Relaxed point defects in La2HgPdO6 (P21/c)

Each is one defect in a periodic cell, named by the atoms that it adds and removes. Nearby atoms may have rearranged, and its site needn't be the most stable one. Unless it was free, the lattice is the bulk crystal's, which may come from another functional.

O in place of one La atom (Hg8La15O49Pd8, charge -1), loosely relaxed in r2SCAN:
80
Lattice="-11.339 0 0.0755 -5.6594 6.1163 -7.9899 -5.6594 -6.1163 -7.9899" pbc="T T T"
Hg -11.281 -0.042 -15.858
La -14.373 -0.37 -14.066
La -20.034 -0.389 -13.828
O -17.813 0.504 -13.827
O -12.113 0.284 -13.654
O -16.178 -1.626 -12.635
O -15.537 1.062 -12.543
O -9.786 1.068 -12.454
O -10.569 -1.816 -12.334
Hg -19.798 2.911 -12.075
Pd -17.172 0.022 -12.01
Hg -14.358 -3.003 -11.879
Pd -11.323 0.013 -11.816
O -18.887 -0.957 -11.605
O -11.978 1.887 -11.477
Hg -14.083 2.224 -11.375
O -17.996 1.736 -11.345
O -12.964 -1.122 -11.167
O -16.897 -0.403 -10.084
La -11.147 -2.816 -10.005
O -13.688 -0.688 -9.969
O -10.488 -0.347 -10.025
La -17.25 3.589 -9.972
O -8.844 -3.3 -9.88
La -11.292 3.56 -9.915
O -15.064 -3.483 -9.833
O -8.99 2.745 -9.822
La -17.291 -2.681 -9.711
La -8.154 0.395 -9.699
O -15.072 2.855 -9.572
O -13.191 -1.431 -8.804
O -12.644 -4.158 -8.664
Hg -15.877 0.553 -8.637
O -13.275 4.809 -8.627
O -7.544 4.833 -8.476
O -6.718 2.067 -8.287
O -12.356 2.224 -8.262
O -6.823 -4.178 -8.165
O -7.523 -1.404 -8.204
Hg -11.39 0.106 -8.06
Pd -14.24 -3.085 -8.049
Hg -11.524 -6.079 -7.904
Pd -8.522 -3.111 -7.897
Pd -8.435 3.078 -7.931
Pd -14.089 3.175 -7.862
O -10.225 -2.055 -7.671
O -9.522 -4.845 -7.597
O -10.128 4.14 -7.608
O -15.814 -1.981 -7.489
O -9.297 1.314 -7.424
O -15.152 -4.674 -7.274
O -15.761 4.18 -7.273
O -14.945 1.524 -7.072
O -13.39 -2.649 -6.265
O -13.245 3.61 -6.121
La -5.684 2.54 -5.971
La -11.095 2.578 -6.03
O -7.906 3.446 -5.98
La -11.093 -3.362 -5.907
La -5.724 -3.426 -5.928
O -8.129 -2.971 -5.931
La -8.44 -0.574 -5.876
O -6.135 0.175 -5.876
O -12.078 0.303 -5.889
La -14.412 -0.482 -5.818
O -4.662 -1.767 -4.412
O -10.43 -1.711 -4.404
O -9.664 0.978 -4.404
O -3.952 1.076 -4.255
Hg -14.068 3.009 -4.128
Pd -11.379 -0.002 -3.984
Pd -5.648 -0.003 -3.959
O -7.297 -1.106 -3.664
O -13.076 -1.051 -3.579
O -6.637 1.724 -3.588
O -12.263 1.73 -3.378
O -10.762 -0.264 -2.071
La -8.427 0.366 -2.138
O -5.031 -0.197 -2.037
La -2.72 0.441 -2.01

O in place of one Hg atom (Hg7La16O49Pd8, charge -2), loosely relaxed in r2SCAN:
80
Lattice="-11.339 0 0.0755 -5.6594 6.1163 -7.9899 -5.6594 -6.1163 -7.9899" pbc="T T T"
La -13.92 -0.288 -14.175
La -20.141 -0.451 -14.086
O -17.758 0.222 -13.808
O -11.729 0.212 -13.702
O -10.336 -1.766 -12.506
O -15.256 0.958 -12.497
O -16.107 -1.829 -12.36
O -9.539 1.016 -12.361
Pd -16.957 -0.018 -11.967
Hg -14.139 2.988 -11.992
Hg -8.485 -3.042 -11.926
Pd -11.199 -0.047 -11.862
Hg -8.557 3.114 -11.889
O -18.564 -1.105 -11.422
O -12.853 -1.108 -11.405
O -17.822 1.781 -11.443
O -12.183 1.644 -11.321
La -16.918 -2.571 -10.052
O -16.284 -0.257 -10.077
O -10.481 -0.425 -10.002
La -8.267 0.431 -10.047
O -14.659 -3.292 -9.873
La -11.481 -2.655 -9.875
La -14.013 0.412 -9.94
O -14.83 2.734 -9.855
La -11.508 3.511 -9.944
O -9.223 -3.383 -9.808
O -9.28 2.625 -9.78
La -17.098 3.622 -9.781
O -7.66 4.684 -8.555
O -6.855 -3.854 -8.452
O -7.654 -1.258 -8.458
O -13.288 4.793 -8.451
O -13.231 -1.264 -8.394
O -12.506 2.016 -8.363
O -6.852 1.984 -8.404
O -12.42 -4.062 -8.209
Hg -11.254 0.058 -7.977
Pd -14.195 3.037 -7.96
Pd -8.545 3.021 -7.963
O -6.754 -5.204 -7.94
Pd -14.122 -3.033 -7.938
Pd -8.57 -2.991 -7.95
Hg -5.71 -0.057 -7.924
O -15.866 -2.046 -7.643
O -15.87 4.065 -7.574
O -10.225 4.068 -7.574
O -15.053 -4.755 -7.514
O -9.466 -4.731 -7.443
O -10.227 -2.024 -7.44
O -15.116 1.292 -7.443
O -9.448 1.362 -7.234
La -5.453 -3.654 -6.153
O -7.748 3.461 -6.16
O -7.759 -2.777 -6.104
O -13.572 3.352 -6.076
O -13.567 -2.755 -6.03
La -5.488 2.624 -6.02
La -11.289 -3.558 -5.879
La -8.662 -0.456 -5.9
La -14.261 -0.426 -5.923
La -11.27 2.674 -5.948
O -12.018 0.357 -5.837
O -6.43 0.381 -5.782
O -4.763 -1.725 -4.654
O -10.411 -1.708 -4.489
O -4.048 1.087 -4.497
O -9.644 1.05 -4.28
Hg -8.386 3.059 -4.088
Pd -11.342 0.009 -3.956
Pd -5.662 -0.016 -3.964
O -13.048 -1.022 -3.562
O -7.326 -1.08 -3.472
O -12.247 1.755 -3.403
O -6.6 1.646 -3.3
O -4.858 -0.375 -2.141
O -10.756 -0.262 -2.091
La -8.542 0.424 -1.932
La -2.55 0.436 -1.927
Hg -5.648 -0.006 0.013

La in place of one O atom (Hg8La17O47Pd8, charge +5), loosely relaxed in r2SCAN:
80
Lattice="-11.339 0 0.0755 -5.6594 6.1163 -7.9899 -5.6594 -6.1163 -7.9899" pbc="T T T"
La -14.579 -0.281 -13.929
O -12.276 0.639 -13.812
La -19.681 -0.352 -13.654
O -17.429 0.447 -13.719
O -9.873 1.205 -12.807
O -10.534 -1.663 -12.65
O -16.113 -1.66 -12.373
O -15.261 1.079 -12.137
Pd -11.412 0.128 -12.031
Hg -19.73 2.932 -12.035
Hg -14.22 -2.928 -11.78
Pd -16.971 0.102 -11.817
Hg -14.36 3.134 -11.777
O -18.702 -0.91 -11.499
O -13.002 -1.017 -11.417
O -12.291 1.811 -11.35
O -17.915 1.776 -11.267
O -10.537 -0.225 -10.264
O -9.156 -3.376 -10.06
La -11.387 -2.564 -10.071
La -17.316 -2.526 -10.11
O -16.293 -0.34 -9.924
La -14.063 0.558 -9.922
O -8.989 2.84 -9.885
La -17.185 3.582 -9.863
La -8.274 0.525 -9.822
La -11.301 3.428 -9.801
O -15.004 -3.747 -9.665
O -14.941 2.842 -9.617
O -7.036 -4.224 -8.598
O -13.091 4.817 -8.597
O -7.58 -1.379 -8.547
O -7.491 4.829 -8.5
O -12.458 -3.968 -8.442
O -13.255 -1.27 -8.418
O -12.579 2.039 -8.269
La -16.47 -5.164 -8.162
Hg -11.322 0.138 -8.193
O -6.758 2.056 -8.239
Pd -8.614 -3.059 -8.133
Hg -11.424 -6.017 -8.029
Pd -14.163 -3.004 -8.008
Pd -8.456 3.126 -7.965
Hg -16.809 -0.212 -7.868
O -10.21 -1.907 -7.783
Pd -14.139 3.232 -7.842
O -9.608 -4.742 -7.561
O -10.161 4.172 -7.567
O -16.062 -2.686 -7.524
O -9.422 1.406 -7.535
O -15.479 4.786 -7.547
O -15.087 1.523 -7.188
Hg -6.098 4.771 -6.667
O -8.24 -2.803 -6.182
O -13.448 -2.703 -6.163
La -8.728 -0.448 -6.155
La -11.158 -3.321 -6.101
O -7.863 3.451 -6.061
O -13.343 3.537 -6.015
La -13.981 -0.352 -5.886
O -6.251 -0.169 -5.937
O -11.731 0.307 -5.922
La -11.103 2.646 -5.943
La -5.613 2.123 -5.839
La -5.982 -3.071 -5.559
O -10.292 -1.619 -4.583
O -4.374 -1.694 -4.515
O -3.916 0.972 -4.393
O -9.452 1.074 -4.398
Hg -14.217 3.036 -4.078
Pd -5.508 -0.168 -4.014
Pd -11.189 0.066 -3.994
O -7.04 -1.426 -3.67
O -12.857 -0.991 -3.628
O -6.549 1.601 -3.588
O -12.141 1.775 -3.539
La -8.15 0.264 -2.355
O -4.99 -0.343 -2.14
O -10.619 -0.227 -2.106
La -2.724 0.367 -2.115

La in place of one Hg atom (Hg7La17O48Pd8, charge +1), loosely relaxed in r2SCAN:
80
Lattice="-11.339 0 0.0755 -5.6594 6.1163 -7.9899 -5.6594 -6.1163 -7.9899" pbc="T T T"
La -14.344 -0.418 -13.881
La -19.852 -0.39 -13.804
O -17.613 0.328 -13.777
O -12.03 0.343 -13.781
O -16.069 -1.727 -12.457
O -10.405 -1.697 -12.522
O -9.671 1.066 -12.362
O -15.318 1.069 -12.291
Hg -8.49 3.055 -11.987
Pd -16.985 -0.001 -11.901
Pd -11.346 0.013 -11.939
O -18.674 -1.04 -11.512
O -13.019 -1.047 -11.526
O -17.944 1.689 -11.374
O -12.259 1.735 -11.378
O -10.65 -0.325 -10.082
O -16.312 -0.329 -10.038
La -8.383 0.429 -9.966
La -17.092 3.401 -9.997
O -9.193 -3.416 -9.857
La -17.121 -2.627 -9.917
La -11.457 -2.627 -9.947
La -14.042 0.43 -9.927
La -11.449 3.468 -9.907
O -14.867 -3.429 -9.791
O -14.836 2.735 -9.768
O -9.167 2.747 -9.838
O -7.569 -1.358 -8.552
O -13.27 -1.358 -8.478
O -13.213 4.774 -8.503
O -7.532 4.786 -8.543
O -12.494 -4.113 -8.362
O -6.861 -4.15 -8.408
O -6.797 2.039 -8.407
O -12.489 2.016 -8.323
La -5.659 -6.116 -7.989
Pd -8.506 -3.073 -8
Hg -11.326 0.002 -7.955
Pd -8.472 3.08 -7.978
Pd -14.181 -3.083 -7.931
Hg -16.995 -0.002 -7.913
Pd -14.151 3.07 -7.907
O -10.169 -2.018 -7.589
O -15.862 -2.051 -7.506
O -15.794 4.149 -7.496
O -10.155 4.114 -7.543
O -15.113 -4.799 -7.385
O -9.443 -4.776 -7.401
O -15.087 1.357 -7.352
O -9.386 1.361 -7.421
O -13.49 -2.756 -6.069
O -7.826 -2.738 -6.135
O -7.779 3.432 -6.122
La -11.207 -3.469 -5.999
La -8.614 -0.432 -5.977
La -11.198 2.628 -5.959
La -5.527 2.621 -5.985
O -13.463 3.414 -6.049
La -5.571 -3.407 -5.915
La -14.266 -0.434 -5.946
O -6.346 0.326 -5.866
O -12.003 0.327 -5.827
O -10.397 -1.734 -4.533
O -4.714 -1.693 -4.537
O -9.638 1.047 -4.38
O -3.979 1.035 -4.396
Hg -8.501 -3.056 -3.954
Pd -11.31 -0.014 -3.97
Pd -5.669 -0.002 -4.004
Hg -8.493 3.054 -3.963
Hg -2.829 3.058 -3.995
O -12.989 -1.065 -3.556
O -7.335 -1.071 -3.61
O -12.249 1.697 -3.386
O -6.582 1.723 -3.444
O -10.629 -0.345 -2.126
O -5.037 -0.333 -2.131
La -2.801 0.391 -2.107
La -8.314 0.418 -2.021
Hg -5.666 -0.001 0.035

La in place of one Pd atom (Hg8La17O48Pd7, charge -1), relaxed in r2SCAN:
80
Lattice="-11.339 0 0.0755 -5.6594 6.1163 -7.9899 -5.6594 -6.1163 -7.9899" pbc="T T T"
La -19.747 -0.389 -14.045
O -12.373 0.607 -13.964
O -17.439 0.244 -13.884
La -14.512 -0.448 -13.821
O -10.219 -1.793 -12.886
O -9.61 1.298 -12.799
O -16.171 -1.774 -12.316
O -15.348 1.05 -12.151
Pd -17.062 0.014 -11.925
La -11.315 0.009 -11.932
Hg -8.639 -2.967 -11.837
O -18.806 -0.958 -11.704
O -17.958 1.798 -11.515
O -13.27 -1.152 -11.445
O -12.474 1.754 -10.961
La -16.972 -2.682 -10.019
O -16.666 -0.223 -9.962
La -17.036 3.467 -9.973
O -14.667 -3.375 -9.866
O -10.254 -0.621 -9.929
La -14.323 0.383 -9.853
La -8.104 0.434 -9.948
O -9.319 2.55 -9.759
O -14.789 2.802 -9.819
La -11.561 3.515 -9.78
O -9.313 -3.551 -9.723
La -11.525 -2.693 -9.722
O -7.588 4.656 -8.782
O -7.507 -1.486 -8.68
O -6.857 -4.118 -8.567
O -13.179 -1.282 -8.367
O -6.824 1.975 -8.427
O -13.197 4.824 -8.358
O -12.423 -4.093 -8.094
Hg -11.147 0.127 -8.118
O -12.421 2.048 -8.104
Pd -14.133 -3.052 -7.962
Pd -8.485 3.056 -7.974
Pd -8.484 -3.078 -7.948
Pd -14.154 3.058 -7.934
O -15.838 -2.012 -7.829
Hg -5.885 5.972 -7.812
Hg -5.85 -0.205 -7.676
O -15.87 4.099 -7.728
O -15.1 -4.828 -7.619
O -15.112 1.285 -7.512
O -10.131 4.144 -7.483
O -10.112 -2.025 -7.359
O -9.451 -4.671 -7.197
O -9.37 1.432 -7.192
La -5.414 -3.453 -6.27
O -7.666 -2.587 -6.175
La -5.406 2.6 -6.159
O -7.661 3.551 -6.207
O -13.609 -2.709 -6.056
La -14.101 -0.361 -5.968
O -13.548 3.319 -6.045
O -11.765 0.224 -5.887
La -11.291 2.651 -5.905
La -11.329 -3.451 -5.838
La -8.783 -0.454 -5.837
O -6.548 0.486 -5.702
O -4.743 -1.574 -4.846
O -4.012 1.071 -4.502
O -10.346 -1.752 -4.3
O -9.617 1.052 -4.165
Hg -8.312 -3.154 -4.089
Hg -8.259 2.91 -4.109
Pd -5.652 -0.003 -3.977
Hg -3.056 -2.955 -3.88
Pd -11.331 -0.001 -3.936
O -13.037 -1.057 -3.716
O -12.315 1.756 -3.568
O -7.287 -1.076 -3.442
O -6.56 1.585 -3.125
O -4.775 -0.482 -2.238
La -2.546 0.436 -2.115
O -10.897 -0.223 -1.984
La -8.55 0.361 -1.909
Hg -5.432 0.16 -0.204

Hg in place of one O atom (Hg9La16O47Pd8, charge +2), loosely relaxed in r2SCAN:
80
Lattice="-11.339 0 0.0755 -5.6594 6.1163 -7.9899 -5.6594 -6.1163 -7.9899" pbc="T T T"
Hg -11.844 -0.524 -14.555
La -14.694 -0.45 -13.873
La -19.992 -0.421 -13.727
O -17.794 0.48 -13.677
O -16.258 -1.703 -12.533
O -15.485 1.169 -12.366
O -10.431 -1.795 -12.341
O -9.644 1.003 -12.184
Pd -11.392 0.001 -12.05
Hg -19.581 2.941 -12.026
O -13.2 -0.905 -11.868
Pd -17.084 0.036 -11.851
Hg -14.289 -2.946 -11.734
O -12.297 1.799 -11.661
O -18.731 -1.049 -11.391
O -17.99 1.612 -11.043
O -16.172 -0.416 -10.123
La -11.268 -2.668 -10.023
O -10.995 -0.186 -9.99
La -13.872 0.44 -10.032
La -11.317 3.378 -9.99
O -8.93 -3.388 -9.936
La -17.302 -2.5 -9.878
La -8.631 0.416 -9.898
O -8.988 2.843 -9.814
O -15.022 -3.576 -9.714
O -14.954 2.593 -9.689
La -17.19 3.476 -9.672
O -13.231 -1.51 -8.755
Hg -16.498 -5.4 -8.735
O -13.221 4.651 -8.71
O -12.525 -4.167 -8.483
O -7.56 -1.283 -8.409
O -12.528 1.966 -8.402
O -7.493 4.834 -8.273
O -6.684 -3.986 -8.091
Hg -16.833 0.155 -8.118
O -6.767 2.066 -8.061
Pd -8.476 -3.069 -7.986
Pd -14.169 -3.078 -7.945
Pd -14.16 3.056 -7.904
Pd -8.48 3.082 -7.869
O -10.199 -2.058 -7.842
Hg -11.598 6.008 -7.819
Hg -11.541 -0.172 -7.749
O -10.205 4.127 -7.591
O -9.446 -4.827 -7.547
O -9.443 1.329 -7.526
O -15.764 -1.95 -7.43
O -15.836 4.144 -7.398
O -15.075 1.433 -7.169
O -15.146 -4.646 -7.104
O -13.339 -2.624 -6.172
La -11.103 -3.44 -6.114
O -8.022 -2.782 -6.062
O -13.344 3.507 -6.113
La -8.44 -0.38 -6.049
La -11.108 2.548 -6.028
O -7.939 3.388 -5.961
La -5.674 -3.305 -5.893
La -14.41 -0.469 -5.869
O -6.052 0.098 -5.931
La -5.576 2.494 -5.854
O -12.178 0.418 -5.703
O -10.34 -1.581 -4.834
O -9.654 1.084 -4.489
O -4.597 -1.811 -4.366
O -3.882 0.969 -4.208
Hg -13.928 2.871 -4.078
Pd -5.578 -0.084 -3.986
Pd -11.27 -0.045 -3.967
Hg -8.728 -2.929 -3.799
O -7.273 -1.144 -3.782
O -6.536 1.691 -3.6
O -12.854 -1.154 -3.333
O -12.178 1.529 -3.07
O -10.321 -0.586 -2.311
La -8.058 0.391 -2.179
O -5.165 -0.321 -2.041
La -2.847 0.309 -1.932

Hg in place of one O atom (Hg9La16O47Pd8, charge +4), loosely relaxed in r2SCAN:
80
Lattice="-11.339 0 0.0755 -5.6594 6.1163 -7.9899 -5.6594 -6.1163 -7.9899" pbc="T T T"
La -14.353 -0.444 -14.135
La -19.848 -0.456 -13.813
O -17.594 0.379 -13.85
O -11.974 -0.191 -13.728
O -15.981 -1.661 -12.635
O -15.218 1.039 -12.394
O -10.277 -1.957 -12.295
O -9.627 0.881 -12.263
Pd -16.925 -0.017 -11.987
Pd -11.226 -0.262 -11.842
Hg -14.249 3.157 -11.751
Hg -14.253 -2.962 -11.731
O -18.595 -1.081 -11.539
O -12.181 1.547 -11.464
O -17.855 1.636 -11.326
O -12.745 -1.418 -11.234
O -16.229 -0.513 -10.184
La -13.872 0.344 -10.187
La -11.055 -2.858 -9.956
La -17.307 -2.734 -10.019
O -10.533 -0.45 -9.995
La -8.302 0.417 -9.96
O -9.032 2.774 -10.048
La -17.276 3.582 -10.04
O -8.714 -3.338 -9.879
La -11.389 3.369 -9.924
O -15.05 2.588 -9.687
O -15.048 -3.404 -9.6
O -13.217 4.656 -8.758
Hg -16.385 0.753 -8.515
O -12.622 1.897 -8.513
O -7.568 4.837 -8.469
O -7.333 -1.391 -8.382
O -6.79 2.136 -8.37
O -12.568 -4.02 -8.272
O -13.752 -1.13 -8.221
O -6.605 -4.069 -8.094
Pd -8.522 3.076 -8.078
Hg -11.457 -0.117 -8.02
Pd -8.363 -3.095 -7.909
Pd -14.16 3.093 -7.939
Pd -14.217 -3.036 -7.829
O -10.234 4.088 -7.784
O -9.456 -4.759 -7.597
O -10.08 -2.046 -7.621
O -9.433 1.312 -7.646
O -15.693 4.257 -7.333
O -15.073 -4.736 -7.164
O -15.174 1.63 -6.994
Hg -5.792 -1.305 -6.894
O -13.217 3.487 -6.228
La -10.989 2.636 -6.05
O -8.164 3.313 -6.125
La -11.116 -3.476 -5.996
O -7.827 -2.763 -5.99
O -13.427 -2.619 -6.037
La -5.813 2.893 -5.99
La -8.741 -0.371 -5.936
O -11.841 0.369 -5.872
La -14.092 -0.245 -5.782
O -6.451 0.572 -5.8
La -5.702 -4.019 -5.703
O -4.856 -1.608 -4.961
O -10.416 -1.7 -4.538
O -9.653 1.136 -4.332
O -3.983 0.991 -4.171
Hg -14.054 2.878 -4.242
Hg -14.149 -3.158 -4.099
Pd -11.302 0.012 -3.968
Pd -5.76 0.047 -4.014
O -7.481 -0.965 -3.748
O -12.989 -1.035 -3.574
O -12.307 1.625 -3.403
O -6.641 1.679 -3.307
O -5.098 -0.405 -2.156
O -10.628 -0.351 -2.135
La -8.393 0.437 -2.012
La -2.809 0.359 -2.019
Hg -11.207 0.011 0.002
Hg -5.819 -0.046 -0.02

Hg in place of one O atom (Hg9La16O47Pd8, charge +1, atomic moments summing to 0.9 μB), loosely relaxed in r2SCAN:
80
Lattice="-11.339 0 0.0755 -5.6594 6.1163 -7.9899 -5.6594 -6.1163 -7.9899" pbc="T T T"
Hg -11.803 -0.456 -14.607
La -14.685 -0.482 -13.877
La -20.027 -0.432 -13.717
O -17.818 0.482 -13.669
O -16.265 -1.706 -12.541
O -15.474 1.153 -12.378
O -10.413 -1.801 -12.332
O -9.65 1.029 -12.176
Pd -11.398 0.014 -12.025
Hg -19.584 2.934 -12.041
O -13.206 -0.915 -11.858
Pd -17.078 0.036 -11.852
Hg -14.297 -2.937 -11.721
O -12.315 1.822 -11.63
O -18.732 -1.041 -11.387
O -17.967 1.624 -11.044
O -16.155 -0.427 -10.128
La -11.257 -2.636 -10.01
La -13.848 0.443 -10.026
La -11.33 3.383 -9.991
O -8.922 -3.382 -9.936
La -17.312 -2.505 -9.884
O -10.957 -0.204 -9.879
La -8.642 0.416 -9.888
O -9.005 2.834 -9.829
O -15.027 -3.587 -9.704
O -14.976 2.579 -9.68
La -17.21 3.495 -9.665
Hg -16.489 -5.411 -8.75
O -13.243 -1.501 -8.757
O -13.231 4.657 -8.725
O -12.513 -4.162 -8.475
O -7.562 -1.281 -8.403
O -12.516 1.975 -8.407
O -7.536 4.806 -8.315
O -6.669 -3.958 -8.128
Hg -16.828 0.162 -8.128
O -6.79 2.046 -8.081
Pd -8.466 -3.076 -7.986
Pd -14.162 -3.074 -7.938
Pd -14.157 3.055 -7.907
Pd -8.505 3.068 -7.887
O -10.192 -2.1 -7.816
Hg -11.602 5.996 -7.806
Hg -11.529 -0.182 -7.709
O -10.223 4.122 -7.602
O -9.428 -4.847 -7.548
O -9.465 1.299 -7.512
O -15.766 -1.951 -7.427
O -15.816 4.135 -7.402
O -15.077 1.44 -7.154
O -15.12 -4.642 -7.094
O -13.316 -2.604 -6.176
La -11.089 -3.46 -6.11
O -8.011 -2.797 -6.057
La -8.438 -0.389 -6.05
O -13.327 3.519 -6.12
La -11.1 2.547 -6.034
O -7.966 3.362 -5.967
La -5.664 -3.333 -5.902
La -14.423 -0.47 -5.873
O -6.054 0.128 -5.933
La -5.6 2.54 -5.868
O -12.202 0.431 -5.696
O -10.342 -1.584 -4.853
O -9.651 1.083 -4.491
O -4.607 -1.803 -4.382
O -3.88 0.966 -4.207
Hg -13.939 2.871 -4.089
Pd -11.266 -0.05 -3.978
Pd -5.58 -0.073 -3.989
Hg -8.737 -2.925 -3.784
O -7.275 -1.13 -3.787
O -6.535 1.706 -3.595
O -12.855 -1.156 -3.345
O -12.171 1.525 -3.074
O -10.293 -0.603 -2.338
La -8.046 0.399 -2.174
O -5.168 -0.315 -2.046
La -2.846 0.314 -1.928

Hg in place of one O atom (Hg9La16O47Pd8, charge +3, atomic moments summing to 0.9 μB), loosely relaxed in r2SCAN:
80
Lattice="-11.339 0 0.0755 -5.6594 6.1163 -7.9899 -5.6594 -6.1163 -7.9899" pbc="T T T"
La -14.358 -0.438 -14.135
La -19.867 -0.45 -13.808
O -17.615 0.387 -13.81
O -11.983 -0.193 -13.724
O -16.005 -1.656 -12.647
O -15.221 1.035 -12.387
O -10.273 -1.954 -12.311
O -9.631 0.87 -12.239
Pd -16.933 -0.008 -11.968
Pd -11.232 -0.271 -11.838
Hg -14.278 3.142 -11.778
Hg -14.297 -2.943 -11.721
O -18.604 -1.073 -11.525
O -12.184 1.541 -11.447
O -17.857 1.639 -11.293
O -12.76 -1.424 -11.237
O -16.214 -0.515 -10.174
La -13.861 0.344 -10.153
La -11.086 -2.88 -9.954
La -17.323 -2.719 -10.01
O -10.544 -0.466 -9.99
La -8.32 0.416 -9.952
O -9.061 2.782 -10.038
La -17.267 3.59 -10.031
O -8.737 -3.341 -9.883
La -11.418 3.412 -9.945
O -15.043 2.589 -9.68
O -15.093 -3.422 -9.605
O -13.233 4.678 -8.75
Hg -16.394 0.775 -8.521
O -12.598 1.921 -8.495
O -7.559 4.842 -8.475
O -7.365 -1.375 -8.368
O -6.8 2.141 -8.366
O -12.502 -4.047 -8.313
O -13.723 -1.096 -8.215
O -6.624 -4.072 -8.107
Pd -8.53 3.088 -8.08
Hg -11.462 -0.137 -7.999
Pd -8.367 -3.092 -7.913
Pd -14.16 3.101 -7.931
Pd -14.326 -2.994 -7.796
O -10.237 4.12 -7.788
O -9.442 -4.769 -7.59
O -10.082 -2.041 -7.612
O -9.435 1.314 -7.645
O -15.71 4.243 -7.33
O -15.13 -4.73 -7.112
Hg -5.631 -1.38 -6.988
O -15.165 1.636 -6.991
O -13.215 3.502 -6.22
La -10.981 2.632 -6.071
O -8.16 3.312 -6.127
La -11.171 -3.471 -6.032
O -7.811 -2.771 -6.002
O -13.461 -2.62 -6.016
La -8.671 -0.397 -5.965
La -5.817 2.866 -5.967
O -11.861 0.387 -5.854
O -6.373 0.484 -5.87
La -14.091 -0.261 -5.787
La -5.704 -4.018 -5.693
O -4.851 -1.664 -4.863
O -10.409 -1.695 -4.576
O -9.627 1.126 -4.365
O -3.966 0.979 -4.19
Hg -14.04 2.873 -4.238
Hg -14.172 -3.132 -4.072
Pd -11.278 0.013 -3.971
Pd -5.737 0.019 -4.044
O -7.459 -0.989 -3.739
O -12.962 -1.028 -3.552
O -12.288 1.619 -3.378
O -6.629 1.699 -3.41
O -10.57 -0.373 -2.151
O -5.096 -0.383 -2.175
La -2.814 0.365 -2.012
La -8.351 0.481 -2.029
Hg -11.179 0.031 -0.024
Hg -5.838 -0.019 -0.011

Hg in place of one La atom (Hg9La15O48Pd8, charge -1), relaxed in r2SCAN:
80
Lattice="-11.339 0 0.0755 -5.6594 6.1163 -7.9899 -5.6594 -6.1163 -7.9899" pbc="T T T"
La -14.294 -0.362 -13.967
La -20.023 -0.409 -13.937
O -11.987 0.323 -13.851
O -17.808 0.393 -13.809
O -16.083 -1.634 -12.579
O -15.51 1.168 -12.581
O -10.477 -1.74 -12.479
O -9.599 1.028 -12.4
Pd -17.056 0.031 -11.967
Pd -11.309 0.048 -11.973
Hg -8.493 3.039 -11.966
Hg -14.192 -2.965 -11.915
Hg -14.151 2.885 -11.85
O -12.043 1.889 -11.594
O -13.005 -0.933 -11.509
O -18.652 -1.09 -11.44
O -17.977 1.711 -11.309
O -16.375 -0.324 -10.129
O -10.597 -0.285 -10.124
La -11.426 -2.594 -9.97
Hg -14.138 0.249 -9.959
O -9.145 -3.347 -9.888
La -17.159 -2.617 -9.884
La -8.328 0.412 -9.929
La -17.059 3.427 -9.877
La -11.45 3.464 -9.926
O -14.878 -3.394 -9.835
O -9.179 2.717 -9.792
O -14.798 2.432 -9.683
O -13.296 4.734 -8.578
O -13.223 -1.366 -8.5
O -7.537 4.762 -8.545
O -12.514 -4.096 -8.415
O -6.848 -4.117 -8.396
O -7.532 -1.333 -8.449
O -6.812 1.994 -8.363
Hg -11.411 0.086 -8.057
O -12.347 2.154 -8.142
Pd -14.189 -3.056 -7.973
Pd -8.513 -3.058 -7.993
Hg -16.834 0.068 -7.943
Pd -14.14 3.017 -7.876
Pd -8.485 3.063 -7.944
Hg -11.421 6.077 -7.915
O -15.872 -2.021 -7.566
O -10.184 -1.978 -7.613
O -9.46 -4.806 -7.537
O -15.865 4.024 -7.543
O -10.124 4.154 -7.523
O -15.129 -4.779 -7.409
O -9.412 1.343 -7.384
O -15.062 1.404 -7.124
O -7.891 -2.815 -6.097
O -13.524 -2.746 -6.098
O -7.829 3.429 -6.063
O -13.427 3.494 -6.055
La -5.578 -3.454 -5.995
La -11.233 -3.437 -6.029
La -5.589 2.617 -5.951
La -8.604 -0.486 -5.944
La -14.235 -0.44 -5.866
O -6.316 0.291 -5.856
La -11.155 2.611 -5.946
O -11.962 0.281 -5.8
O -10.366 -1.762 -4.475
O -4.688 -1.703 -4.548
O -9.609 1.018 -4.327
O -3.947 1.006 -4.297
Pd -5.658 -0.021 -3.977
Hg -14.148 3.044 -3.979
Pd -11.295 -0.038 -3.928
O -7.35 -1.092 -3.624
O -12.988 -1.074 -3.519
O -6.576 1.729 -3.454
O -12.224 1.687 -3.37
O -10.6 -0.4 -2.071
O -5.028 -0.351 -2.091
La -8.349 0.435 -2.043
La -2.746 0.418 -2.011
Hg -11.34 -0.003 0.037
